Relaxed structures: P63/mmc Re(0001) on P21/c As2Se3(010)

15 cells of Re(0001) on 2 of As2Se3(010), with [11-20] along [100]; the film is strained by +4.4% and +1.7% in the plane and −1.9% along its normal. The learned potential PET-MAD placed the film on the substrate, for up to three pairs of terminations. DFT then relaxed up to 6 Å on each side of the interface, with the rest of the substrate held and the rest of the film rigid, and the same atoms of each slab alone.

The interface (As40Re90Se60), relaxed in r2SCAN+rVV10:
190
Lattice="-8.6126 0 0 -4.197 -12.1222 0 0 0 50.4" pbc="T T F"
Se -6.19 -1.753 7.05
Se -1.883 -1.753 7.05
Se -10.43 -7.161 7.205
Se -6.124 -7.161 7.205
As -4.65 -0.072 7.899
As -0.344 -0.072 7.899
As -8.87 -8.825 8.041
As -4.563 -8.825 8.041
Se -8.172 -4.483 8.098
Se -3.866 -4.483 8.098
Se -10.278 -10.549 9.038
Se -5.971 -10.549 9.038
As -6.758 -2.776 9.133
As -2.452 -2.776 9.133
As -6.758 -6.098 9.251
As -2.452 -6.098 9.251
Se -8.332 -1.118 9.957
Se -4.026 -1.118 9.957
Se -8.287 -7.797 10.134
Se -3.981 -7.797 10.134
Se -8.686 -4.201 12.034
Se -4.38 -4.201 12.034
Se -8.632 -10.938 12.319
Se -4.326 -10.938 12.319
As -10.194 -5.927 12.881
As -5.888 -5.927 12.881
As -10.201 -9.264 13.099
As -5.895 -9.264 13.099
Se -6.698 -1.472 13.146
Se -2.392 -1.472 13.146
Se -8.796 -7.533 14.106
Se -4.49 -7.533 14.106
As -8.103 -3.203 14.153
As -3.797 -3.203 14.153
As -12.293 -11.988 14.371
As -7.986 -11.988 14.371
Se -6.534 -4.877 14.934
Se -2.227 -4.877 14.934
Se -10.785 -10.262 15.218
Se -6.478 -10.262 15.218
Se -6.331 -1.86 17.025
Se -2.025 -1.86 17.025
Se -10.582 -7.246 17.309
Se -6.276 -7.246 17.309
As -4.823 -0.134 17.872
As -0.517 -0.134 17.872
As -9.013 -8.92 18.09
As -4.707 -8.92 18.09
Se -8.32 -4.589 18.137
Se -4.013 -4.589 18.137
Se -10.418 -10.65 19.097
Se -6.112 -10.65 19.097
As -6.914 -2.859 19.144
As -2.608 -2.859 19.144
As -6.922 -6.195 19.362
As -2.615 -6.195 19.362
Se -8.484 -1.185 19.925
Se -4.177 -1.185 19.925
Se -8.43 -7.921 20.209
Se -4.123 -7.921 20.209
Se -8.686 -4.201 22.016
Se -4.38 -4.201 22.016
Se -8.632 -10.938 22.3
Se -4.326 -10.938 22.3
As -10.194 -5.927 22.863
As -5.888 -5.927 22.863
As -10.201 -9.264 23.081
As -5.895 -9.264 23.081
Se -6.698 -1.472 23.128
Se -2.392 -1.472 23.128
Se -8.796 -7.533 24.088
Se -4.49 -7.533 24.088
As -8.103 -3.203 24.135
As -3.797 -3.203 24.135
As -12.293 -11.988 24.353
As -7.986 -11.988 24.353
Se -6.534 -4.877 24.916
Se -2.227 -4.877 24.916
Se -10.785 -10.262 25.201
Se -6.478 -10.262 25.201
Se -2.026 -1.793 26.977
As -0.236 -0.468 27.034
Se -10.987 -7.336 27.547
Se -7.249 -2.233 27.53
As -4.465 -8.536 27.602
Se -5.989 -6.949 27.889
As -9.506 -9.099 28.11
As -5.097 -1.363 28.172
Se -4.457 -3.699 28.59
Se -10.85 -10.827 28.716
Se -9.311 -5.071 30.057
As -7.281 -3.99 30.684
Se -9.227 -8.476 30.839
As -6.504 -6.541 30.778
As -3.345 -6.414 30.754
As -3.571 -3.495 30.835
Se -9.168 -1.71 30.845
Se -5.359 -0.885 30.844
Se -6.542 -11.384 30.887
Se -4.684 -9.145 30.853
Re -4.897 -7.348 32.611
Re -7.832 -7.456 32.697
Re -10.605 -7.398 32.689
Re -9.217 -4.991 32.676
Re -2.119 -2.616 32.659
Re -4.966 -2.546 32.702
Re -3.752 -0.122 32.695
Re -0.644 -0.068 32.675
Re -3.444 -9.899 32.806
Re -6.351 -9.793 32.777
Re -3.521 -4.954 32.839
Re -7.816 -2.542 32.757
Re -9.241 -9.825 32.879
Re -6.354 -5.004 32.86
Re -6.48 -0.087 32.893
Re -6.349 -11.449 34.804
Re -4.886 -9.05 34.827
Re -9.232 -6.58 34.815
Re -6.369 -6.635 34.84
Re -3.474 -6.629 34.834
Re -7.844 -4.204 34.843
Re -2.018 -4.175 34.827
Re -3.511 -1.756 34.791
Re -0.676 -1.74 34.785
Re -12.105 -11.476 34.939
Re -9.192 -11.471 34.925
Re -10.641 -9.018 34.878
Re -7.785 -9.021 34.881
Re -4.926 -4.166 34.908
Re -6.397 -1.788 34.895
Re -9.218 -9.785 37.126
Re -6.336 -9.798 37.082
Re -3.466 -9.79 37.109
Re -10.666 -7.355 37.111
Re -7.79 -7.372 37.111
Re -4.925 -7.375 37.103
Re -9.254 -4.956 37.11
Re -3.508 -4.957 37.099
Re -6.388 -4.945 37.095
Re -7.852 -2.52 37.099
Re -4.959 -2.503 37.121
Re -2.099 -2.541 37.084
Re -6.435 -0.085 37.124
Re -3.543 -0.104 37.114
Re -0.705 -0.122 37.116
Re -12.039 -11.449 39.23
Re -9.168 -11.449 39.23
Re -6.298 -11.449 39.23
Re -10.626 -9.024 39.23
Re -7.755 -9.024 39.23
Re -4.884 -9.024 39.23
Re -9.212 -6.6 39.23
Re -6.341 -6.6 39.23
Re -3.47 -6.6 39.23
Re -7.799 -4.176 39.23
Re -4.928 -4.176 39.23
Re -2.057 -4.176 39.23
Re -6.385 -1.751 39.23
Re -3.514 -1.751 39.23
Re -0.643 -1.751 39.23
Re -9.187 -9.815 41.461
Re -6.316 -9.815 41.461
Re -3.445 -9.815 41.461
Re -10.644 -7.39 41.461
Re -7.773 -7.39 41.461
Re -4.902 -7.39 41.461
Re -9.23 -4.966 41.461
Re -6.36 -4.966 41.461
Re -3.489 -4.966 41.461
Re -7.817 -2.541 41.461
Re -4.946 -2.541 41.461
Re -2.075 -2.541 41.461
Re -6.403 -0.117 41.461
Re -3.533 -0.117 41.461
Re -0.662 -0.117 41.461
Re -12.035 -11.45 43.504
Re -9.164 -11.45 43.504
Re -6.293 -11.45 43.504
Re -10.621 -9.025 43.504
Re -7.751 -9.025 43.504
Re -4.88 -9.025 43.504
Re -9.208 -6.601 43.504
Re -6.337 -6.601 43.504
Re -3.466 -6.601 43.504
Re -7.794 -4.176 43.504
Re -4.923 -4.176 43.504
Re -2.053 -4.176 43.504
Re -6.381 -1.752 43.504
Re -3.51 -1.752 43.504
Re -0.639 -1.752 43.504

The strained slab of P63/mmc Re(0001) alone (Re90), relaxed in r2SCAN+rVV10:
90
Lattice="-8.6126 0 0 -4.197 -12.1222 0 0 0 24" pbc="T T F"
Re -10.333 -11.952 6.64
Re -7.463 -11.952 6.641
Re -4.591 -11.952 6.641
Re -11.791 -9.528 6.641
Re -8.92 -9.528 6.64
Re -6.049 -9.528 6.641
Re -10.377 -7.103 6.641
Re -7.506 -7.103 6.641
Re -4.635 -7.103 6.641
Re -8.964 -4.679 6.641
Re -6.093 -4.679 6.641
Re -3.222 -4.679 6.64
Re -7.55 -2.255 6.641
Re -4.679 -2.255 6.641
Re -1.808 -2.255 6.641
Re -11.776 -11.159 8.682
Re -8.905 -11.159 8.682
Re -6.035 -11.159 8.682
Re -10.363 -8.734 8.681
Re -7.492 -8.734 8.681
Re -4.621 -8.734 8.681
Re -8.949 -6.31 8.682
Re -6.078 -6.31 8.682
Re -3.207 -6.31 8.682
Re -7.535 -3.885 8.681
Re -4.665 -3.885 8.682
Re -1.794 -3.885 8.682
Re -8.993 -1.461 8.682
Re -6.122 -1.461 8.682
Re -3.251 -1.461 8.682
Re -10.308 -11.955 10.957
Re -7.438 -11.955 10.957
Re -4.567 -11.955 10.957
Re -11.766 -9.531 10.957
Re -8.895 -9.531 10.957
Re -6.024 -9.531 10.957
Re -10.352 -7.106 10.957
Re -7.481 -7.106 10.957
Re -4.61 -7.106 10.957
Re -8.938 -4.682 10.957
Re -6.068 -4.682 10.957
Re -3.197 -4.682 10.957
Re -7.525 -2.257 10.957
Re -4.654 -2.257 10.957
Re -1.783 -2.258 10.957
Re -11.745 -11.173 13.071
Re -8.874 -11.173 13.071
Re -6.003 -11.173 13.071
Re -10.332 -8.748 13.071
Re -7.461 -8.748 13.071
Re -4.59 -8.748 13.071
Re -8.918 -6.324 13.071
Re -6.047 -6.324 13.071
Re -3.176 -6.324 13.071
Re -7.504 -3.899 13.071
Re -4.633 -3.899 13.071
Re -1.763 -3.899 13.071
Re -8.962 -1.475 13.071
Re -6.091 -1.475 13.071
Re -3.22 -1.475 13.071
Re -10.306 -11.963 15.302
Re -7.435 -11.963 15.302
Re -4.564 -11.963 15.302
Re -11.763 -9.539 15.302
Re -8.893 -9.539 15.302
Re -6.022 -9.539 15.302
Re -10.35 -7.114 15.302
Re -7.479 -7.114 15.302
Re -4.608 -7.114 15.302
Re -8.936 -4.69 15.302
Re -6.065 -4.69 15.302
Re -3.195 -4.69 15.302
Re -7.523 -2.265 15.302
Re -4.652 -2.265 15.302
Re -1.781 -2.265 15.302
Re -11.741 -11.174 17.345
Re -8.87 -11.174 17.345
Re -5.999 -11.174 17.345
Re -10.327 -8.749 17.345
Re -7.456 -8.749 17.345
Re -4.585 -8.749 17.345
Re -8.914 -6.325 17.345
Re -6.043 -6.325 17.345
Re -3.172 -6.325 17.345
Re -7.5 -3.9 17.345
Re -4.629 -3.9 17.345
Re -1.758 -3.9 17.345
Re -8.957 -1.476 17.345
Re -6.086 -1.476 17.345
Re -3.216 -1.476 17.345
